Relaxed structures from a DFT study of the gas-phase ligand exchange IrCl3 + Zn(C2H5)2 → Ir(C2H5)Cl2 + Zn(C2H5)Cl

They can include metastable forms and fragments. Learned potentials proposed many of the starting structures.

A free molecule (2 C, 2 Cl, 5 H and 1 Ir atoms, triplet), relaxed in ωB97X-D3(BJ):
10
pbc="F F F"
Ir -1.123 -0.795 1.134
C 0.575 -0.208 0.203
H 1.184 0.26 0.992
H 1.07 -1.145 -0.1
C 0.317 0.73 -0.963
H -0.294 0.251 -1.742
H -0.192 1.65 -0.639
H 1.28 1.022 -1.418
Cl -1.787 -2.217 -0.406
Cl -1.031 0.452 2.939

A free molecule (2 C, 2 Cl, 5 H and 1 Ir atoms, singlet), relaxed in ωB97X-D3(BJ):
10
pbc="F F F"
Ir 0.254 1.001 0.759
C 0.696 -0.581 -0.375
H 0.799 -1.519 0.185
H 1.541 -0.406 -1.058
C -0.658 -0.252 -0.898
H -0.706 0.061 -1.95
H -1.451 -0.959 -0.625
H -1.085 0.759 -0.383
Cl 1.68 1.969 2.151
Cl -1.071 -0.074 2.193

The products' complex (4 C, 3 Cl, 10 H, 1 Ir and 1 Zn atoms, triplet), relaxed in ωB97X-D3(BJ):
19
pbc="F F F"
Ir 0.869 0.416 1.624
Cl 2.42 0.934 3.134
Cl -0.867 0.479 0.067
Cl 2.402 0.449 -0.293
Zn 0.675 0.648 -1.752
C 0.151 0.875 -3.622
H 0.67 0.111 -4.227
H 0.542 1.847 -3.971
C -1.367 0.796 -3.838
H -1.774 -0.181 -3.53
H -1.904 1.563 -3.256
H -1.64 0.943 -4.897
C -0.308 -0.587 2.936
H -1.176 -0.983 2.387
H -0.672 0.248 3.57
C 0.37 -1.673 3.758
H 0.809 -2.447 3.11
H -0.37 -2.169 4.409
H 1.171 -1.269 4.392

The reactants' complex (4 C, 3 Cl, 10 H, 1 Ir and 1 Zn atoms, triplet), relaxed in ωB97X-D3(BJ):
19
pbc="F F F"
Ir 2.148 0.907 -3.099
Cl 2.351 1.44 -0.916
Cl -0.161 1.052 -2.88
Cl 4.297 0.616 -3.535
Zn 0.073 0.979 -0.518
C -1.163 1.381 0.964
H -0.583 1.369 1.903
H -1.496 2.424 0.824
C -2.373 0.447 1.065
H -2.971 0.448 0.139
H -2.072 -0.598 1.253
H -3.05 0.735 1.888
C 0.366 -1.403 -0.36
H 1.013 -1.468 -1.243
H -0.695 -1.629 -0.523
C 0.959 -1.617 0.992
H 1.14 -2.698 1.157
H 1.931 -1.111 1.096
H 0.287 -1.276 1.795
